Relaxed surfaces of SrBa5In4O12 (Cmmm)

Miller indices refer to the conventional cell with roughly a = 5.9 Å, b = 21.4 Å, c = 5.9 Å. A slab's termination, or an adsorbate's site, needn't be the most stable one. Unless it was free, the lattice is the bulk crystal's, which may come from another functional.

A (010) slab (5 Ba, 4 In, 12 O and 1 Sr atoms), relaxed in r2SCAN:
22
Lattice="5.9206 0 0 0 5.9213 0 0 0 24.2158" pbc="T T F"
O 0 0 7.918
O 2.96 2.961 7.919
Ba 2.96 0 8.199
Ba 0 2.961 8.255
In 0 0 9.979
In 2.96 2.961 9.979
O 1.452 1.509 10.38
O 4.469 1.509 10.38
O 1.452 4.412 10.38
O 4.469 4.412 10.38
Ba 2.96 0 12.108
Sr 0 2.961 12.108
O 1.452 1.509 13.835
O 4.469 1.509 13.835
O 1.452 4.412 13.835
O 4.469 4.412 13.835
In 0 0 14.237
In 2.96 2.961 14.237
Ba 2.96 0 16.017
Ba 0 2.961 15.961
O 0 0 16.298
O 2.96 2.961 16.296

A (111) slab (15 Ba, 12 In, 36 O and 3 Sr atoms), relaxed in r2SCAN:
66
Lattice="8.3735 0 0 2.0936 10.8684 0 0 0 27.5395" pbc="T T F"
O 8.375 3.712 7.909
O 4.19 3.822 7.916
In 2.075 4.247 8.168
In 6.302 4.23 8.172
O 2.078 6.15 8.901
O 6.299 6.135 8.91
Ba 6.287 8.641 9.139
Ba 2.089 8.72 9.089
O 4.15 10.517 9.246
O 8.402 10.494 9.244
Ba 4.185 1.528 9.479
Sr 8.382 1.622 9.657
O 2.043 3.107 9.946
O 6.336 3.085 9.943
Ba 4.181 5.492 10.488
Ba 8.381 5.48 10.522
O 4.19 7.97 11.029
O 8.37 7.967 11.051
In 8.372 10.049 11.322
In 4.188 10.052 11.317
O 2.092 10.455 11.342
O 6.28 10.419 11.396
O 4.188 2.814 11.969
O 8.377 2.892 11.979
In 2.11 3.245 12.091
In 6.267 3.246 12.086
O 6.269 5.289 12.549
O 2.107 5.292 12.559
Ba 2.101 7.855 13.059
Ba 6.274 7.885 13.066
O 4.245 10.01 13.461
O 8.313 10.021 13.465
Sr 4.187 0.806 13.77
Ba 8.374 0.806 13.77
O 2.155 2.46 14.075
O 6.224 2.472 14.078
Ba 4.194 4.596 14.474
Ba 8.368 4.626 14.48
O 4.199 7.192 14.99
O 8.361 7.189 14.981
In 8.358 9.236 15.448
In 4.201 9.236 15.453
O 2.092 9.59 15.56
O 6.28 9.668 15.57
O 4.189 2.062 16.143
O 8.376 2.027 16.197
In 2.097 2.432 16.217
In 6.28 2.429 16.222
O 2.098 4.514 16.489
O 6.278 4.511 16.51
Ba 2.087 7.001 17.017
Ba 6.287 6.99 17.051
O 4.132 9.396 17.596
O 8.425 9.374 17.594
Sr 10.46 10.859 17.882
Ba 4.19 0.085 18.06
O 2.066 1.987 18.295
O 6.319 1.965 18.293
Ba 4.182 3.84 18.4
Ba 8.379 3.761 18.451
O 4.169 6.346 18.63
O 8.39 6.332 18.638
In 8.393 8.235 19.372
In 4.166 8.251 19.368
O 6.279 8.66 19.623
O 2.093 8.769 19.631

A (101) slab (25 Ba, 20 In, 60 O and 5 Sr atoms), relaxed in r2SCAN:
110
Lattice="8.3735 0 0 0 21.3298 0 0 0 24.253" pbc="T T F"
Ba 2.093 10.665 7.819
O 4.188 1.897 7.879
O 0.001 1.995 7.895
O 4.265 8.877 7.905
O 8.295 8.883 7.905
O 8.295 12.447 7.905
O 4.265 12.453 7.905
O 0.001 19.335 7.895
O 4.188 19.432 7.879
In 2.114 2.376 8.029
In 6.26 2.395 8.029
Sr 6.283 10.665 8.049
In 6.26 18.935 8.029
In 2.114 18.954 8.029
Ba 6.275 6.887 8.119
Ba 6.275 14.443 8.119
Ba 2.103 6.818 8.164
Ba 2.103 14.512 8.164
O 2.107 4.394 8.383
O 6.268 4.411 8.387
O 2.107 16.936 8.383
O 6.268 16.919 8.387
Sr 4.19 0 9.928
Ba 8.371 0 9.879
O 2.171 1.678 10.019
O 6.204 1.687 10.017
In 0.014 8.663 10.011
In 4.174 8.663 10.015
O 6.28 9.009 10.009
O 2.094 9.076 9.974
O 2.094 12.254 9.974
O 6.28 12.321 10.009
In 0.014 12.667 10.011
In 4.174 12.666 10.015
O 6.204 19.642 10.017
O 2.171 19.652 10.019
Ba 4.188 3.948 10.119
Ba 8.372 3.968 10.089
O 0.032 6.568 10.061
O 4.155 6.571 10.069
O 0.032 14.761 10.061
O 4.155 14.759 10.069
Ba 4.188 17.382 10.119
Ba 8.372 17.361 10.089
O 4.189 1.713 12.143
O 8.372 1.713 12.11
In 2.094 2.107 12.126
In 6.28 2.11 12.126
O 2.094 4.219 12.126
O 6.28 4.23 12.126
Ba 2.094 6.82 12.126
Ba 6.28 6.802 12.126
O 0.081 8.987 12.124
O 4.106 8.987 12.129
Sr 2.094 10.665 12.126
Ba 6.28 10.665 12.126
O 0.081 12.343 12.124
O 4.106 12.343 12.129
Ba 2.094 14.51 12.126
Ba 6.28 14.528 12.126
O 2.094 17.111 12.126
O 6.28 17.1 12.126
In 2.094 19.223 12.126
In 6.28 19.22 12.126
O 4.189 19.617 12.143
O 8.372 19.617 12.11
Ba 0 3.948 14.134
Ba 0 17.382 14.134
O 2.016 1.678 14.234
O 6.356 1.687 14.236
Ba 4.188 3.968 14.164
O 0.032 6.571 14.184
O 4.155 6.568 14.192
In 0.013 8.663 14.238
In 4.174 8.663 14.242
O 6.281 9.009 14.244
O 6.281 12.321 14.244
In 0.013 12.666 14.238
In 4.174 12.667 14.242
O 0.032 14.759 14.184
O 4.155 14.761 14.192
Ba 4.188 17.361 14.164
O 6.356 19.642 14.236
O 2.016 19.652 14.234
Sr 8.371 0 14.325
O 2.093 9.076 14.279
O 2.093 12.254 14.279
Ba 4.19 0 14.374
O 2.08 4.394 15.87
O 6.293 4.411 15.866
O 2.08 16.936 15.87
O 6.293 16.919 15.866
Ba 2.085 6.818 16.089
Ba 6.286 6.887 16.134
Ba 6.286 14.443 16.134
Ba 2.085 14.512 16.089
In 2.073 2.376 16.224
In 6.3 2.395 16.224
Sr 6.278 10.665 16.204
In 6.3 18.935 16.224
In 2.073 18.954 16.224
O 4.265 8.883 16.348
O 8.296 8.877 16.348
O 4.265 12.447 16.348
O 8.296 12.453 16.348
O 0 1.897 16.374
O 4.186 1.995 16.358
Ba 2.094 10.665 16.433
O 4.186 19.335 16.358
O 0 19.432 16.374
